Relaxed surfaces of SSe3Sc4 (P-3m1)

Miller indices refer to the conventional cell with roughly a = 3.7 Å, c = 12.8 Å. A slab's termination, or an adsorbate's site, needn't be the most stable one. Unless it was free, the lattice is the bulk crystal's, which may come from another functional.

A (10-10) slab (4 S, 16 Sc and 12 Se atoms), relaxed in r2SCAN:
32
Lattice="3.7691 0 0 0 12.766 0 0 0 29.0446" pbc="T T F"
Se 1.885 9.723 7.566
Sc 0 8.129 8.717
Sc 0 11.283 8.824
Se 1.885 6.279 9.325
S 1.885 0.081 9.607
Sc 0 5.042 10.769
Sc 0 1.266 10.855
Se 0 9.639 10.873
Se 1.885 3.169 11.63
Sc 1.885 7.826 11.688
Sc 1.885 11.41 11.877
Se 0 6.46 12.941
S 0 12.745 12.971
Sc 1.885 1.418 13.942
Sc 1.885 4.827 13.858
Se 1.885 9.596 14.029
Se 0 3.17 15.016
Sc 0 11.348 15.102
Sc 0 7.939 15.186
S 1.885 0.021 16.074
Se 1.885 6.306 16.104
Sc 0 1.356 17.168
Sc 0 4.94 17.357
Se 0 9.597 17.415
Se 1.885 3.127 18.171
Sc 1.885 11.5 18.19
Sc 1.885 7.724 18.276
S 0 12.685 19.437
Se 0 6.487 19.719
Sc 1.885 1.483 20.221
Sc 1.885 4.637 20.327
Se 0 3.043 21.478

A (10-11) slab (4 S, 16 Sc and 12 Se atoms), relaxed in r2SCAN with the first 15 atoms held:
32
Lattice="3.7691 0 0 1.8845 13.1767 0 0 0 28.663" pbc="T T F"
Se 3.769 0.874 11.726
S 3.769 10.751 12.005
Se 1.885 7.451 12.285
Sc 3.769 5.519 12.913
Sc 1.885 11.806 13.398
Se 1.885 3.758 13.586
Sc 3.769 8.887 13.775
Sc 3.769 1.998 14.259
Se 1.885 0.065 14.888
S 1.885 9.942 15.168
Se 3.769 6.643 15.447
Sc 1.885 4.71 16.076
Sc 3.769 10.997 16.56
Se 3.769 2.95 16.749
Sc 1.885 8.079 16.937
Sc 3.769 10.397 7.914
S 1.885 11.765 8.809
Se 3.769 8.076 9.05
Sc 1.885 6.291 9.966
Se 3.769 4.434 10.185
Sc 3.769 12.556 10.312
Sc 1.885 9.67 10.507
Sc 1.885 2.865 11.191
Sc 1.885 1.241 17.512
Se 1.885 12.492 17.931
S 3.769 9.1 18.371
Se 1.885 5.755 18.616
Sc 3.769 3.926 19.113
Sc 1.885 10.408 19.525
Se 1.885 2.25 20.174
Sc 3.769 0.298 20.369
Se 3.769 11.654 21.111

A (01-11) slab (4 S, 16 Sc and 12 Se atoms), relaxed in r2SCAN with the first 15 atoms held:
32
Lattice="3.7691 0 0 -1.8845 13.1767 0 0 0 28.7372" pbc="T T F"
Sc 0 5.771 11.8
S 1.885 0.809 11.946
Sc 1.885 9.022 12.092
Sc 0 2.403 12.661
Se 1.885 4.378 13.279
Se 0 7.801 13.527
Se 1.885 11.225 13.775
Sc 1.885 0.023 14.393
Sc 1.885 6.58 14.962
S 0 1.617 15.108
Sc 0 9.831 15.254
Sc 1.885 3.211 15.824
Se 0 5.186 16.442
Se 1.885 8.61 16.689
Se 0 12.033 16.937
Se 1.885 9.754 7.545
Sc 0 11.59 8.363
S 0 0.154 8.718
Sc 0 8.479 9.06
Sc 1.885 1.704 9.664
Se 0 3.551 10.142
Se 1.885 6.947 10.218
Se 0 10.48 10.75
Sc 1.885 12.424 11.242
Sc 0 0.859 17.45
S 1.885 2.311 18.366
Sc 0 7.447 18.35
Sc 1.885 10.546 18.387
Sc 0 3.986 18.743
Se 1.885 5.777 19.707
Se 0 9.802 20.081
Sc 1.885 8.104 20.835

A (10-12) slab (4 S, 16 Sc and 12 Se atoms), relaxed in r2SCAN:
32
Lattice="3.7691 0 0 0 14.3384 0 0 0 26.8008" pbc="T T F"
Sc 0 8.889 7.852
Se 0 6.403 8.518
Se 0 2.588 8.71
Sc 1.885 4.459 9.007
S 1.885 9.958 9.048
Sc 1.885 0.807 9.46
Se 0 13.23 9.473
Sc 1.885 7.621 10.304
Sc 0 10.64 10.625
Sc 0 3.11 11.505
Se 1.885 5.113 11.539
S 0 8.373 11.94
Se 1.885 1.265 12.017
Sc 0 13.693 12.107
Se 1.885 11.699 12.427
Sc 0 6.164 13.288
Sc 1.885 9.137 13.513
Se 0 3.602 14.373
Sc 1.885 1.608 14.694
Se 0 14.037 14.784
S 1.885 6.928 14.86
Se 0 10.188 15.261
Sc 1.885 12.191 15.296
Sc 1.885 4.662 16.176
Sc 0 7.681 16.497
Sc 0 0.156 17.34
Se 1.885 2.071 17.328
S 0 5.343 17.753
Sc 0 10.842 17.793
Se 1.885 12.714 18.091
Se 1.885 8.898 18.282
Sc 1.885 6.412 18.949

A (10-10) slab (3 S, 12 Sc and 9 Se atoms), relaxed in RPBE:
24
Lattice="3.8145 0 0 0 12.9388 0 0 0 25.9115" pbc="T T F"
Se 1.907 9.858 7.577
Sc 0 8.261 8.769
Sc 0 11.414 8.88
Se 1.907 6.393 9.379
S 1.907 0.075 9.637
Sc 0 5.084 10.802
Sc 0 1.312 10.886
Se 0 9.762 10.965
Se 1.907 3.227 11.682
Sc 1.907 7.961 11.85
Sc 1.907 11.549 11.961
S 0 0 12.956
Se 0 6.469 12.956
Sc 1.907 1.389 13.95
Sc 1.907 4.978 14.061
Se 1.907 9.712 14.23
Se 0 3.177 14.947
Sc 0 11.627 15.025
Sc 0 7.855 15.11
S 1.907 12.864 16.274
Se 1.907 6.546 16.532
Sc 0 1.525 17.031
Sc 0 4.678 17.143
Se 1.907 3.081 18.334

A (10-10) slab with N added as an adsorbate (1 N, 6 S, 24 Sc and 18 Se atoms), relaxed in RPBE with the first 32 atoms held:
49
Lattice="7.629 0 0 0 12.9388 0 0 0 25.9115" pbc="T T F"
Se 1.907 9.858 6.327
Se 5.722 9.858 6.327
Sc 0 8.261 7.519
Sc 3.814 8.261 7.519
Sc 0 11.414 7.63
Sc 3.814 11.414 7.63
Se 1.907 6.393 8.129
Se 5.722 6.393 8.129
S 1.907 0.075 8.387
S 5.722 0.075 8.387
Sc 0 1.312 9.636
Sc 3.814 1.312 9.636
Sc 0 5.084 9.552
Sc 3.814 5.084 9.552
Se 0 9.762 9.715
Se 3.814 9.762 9.715
Se 1.907 3.227 10.432
Se 5.722 3.227 10.432
Sc 1.907 7.961 10.6
Sc 5.722 7.961 10.6
Sc 1.907 11.549 10.711
Sc 5.722 11.549 10.711
S 0 0 11.706
S 3.814 0 11.706
Se 0 6.469 11.706
Se 3.814 6.469 11.706
Sc 1.907 1.389 12.7
Sc 5.722 1.389 12.7
Sc 1.907 4.978 12.811
Sc 5.722 4.978 12.811
Se 1.907 9.712 12.98
Se 5.722 9.712 12.98
Se 0 3.187 13.727
Se 3.814 3.187 13.731
Sc 0 7.882 13.841
Sc 0 11.628 13.782
Sc 3.814 11.299 14.426
Sc 3.814 8.315 14.593
S 1.873 0.016 15.034
S 5.756 0.016 15.034
Se 1.87 6.475 15.258
Se 5.759 6.475 15.258
N 3.814 9.856 15.631
Sc 0 1.585 15.856
Sc 3.814 1.581 15.864
Sc 0 4.645 15.96
Sc 3.814 4.665 15.954
Se 1.914 3.102 17.172
Se 5.715 3.102 17.172

A (10-10) slab (6 S, 24 Sc and 18 Se atoms), relaxed in RPBE with the first 32 atoms held:
48
Lattice="7.629 0 0 0 12.9388 0 0 0 25.9115" pbc="T T F"
Se 1.907 9.858 6.327
Se 5.722 9.858 6.327
Sc 0 8.261 7.519
Sc 3.814 8.261 7.519
Sc 0 11.414 7.63
Sc 3.814 11.414 7.63
Se 1.907 6.393 8.129
Se 5.722 6.393 8.129
S 1.907 0.075 8.387
S 5.722 0.075 8.387
Sc 0 1.312 9.636
Sc 3.814 1.312 9.636
Sc 0 5.084 9.552
Sc 3.814 5.084 9.552
Se 0 9.762 9.715
Se 3.814 9.762 9.715
Se 1.907 3.227 10.432
Se 5.722 3.227 10.432
Sc 1.907 7.961 10.6
Sc 5.722 7.961 10.6
Sc 1.907 11.549 10.711
Sc 5.722 11.549 10.711
S 0 0 11.706
S 3.814 0 11.706
Se 0 6.469 11.706
Se 3.814 6.469 11.706
Sc 1.907 1.389 12.7
Sc 5.722 1.389 12.7
Sc 1.907 4.978 12.811
Sc 5.722 4.978 12.811
Se 1.907 9.712 12.98
Se 5.722 9.712 12.98
Se 0 3.182 13.698
Se 3.814 3.182 13.698
Sc 0 11.633 13.78
Sc 3.814 11.632 13.78
Sc 0 7.857 13.861
Sc 3.814 7.858 13.861
S 1.907 12.869 15.029
S 5.722 12.869 15.029
Se 1.907 6.552 15.285
Se 5.722 6.552 15.285
Sc 0 1.533 15.787
Sc 3.814 1.533 15.787
Sc 0 4.683 15.895
Sc 3.814 4.683 15.894
Se 1.907 3.087 17.087
Se 5.722 3.087 17.087
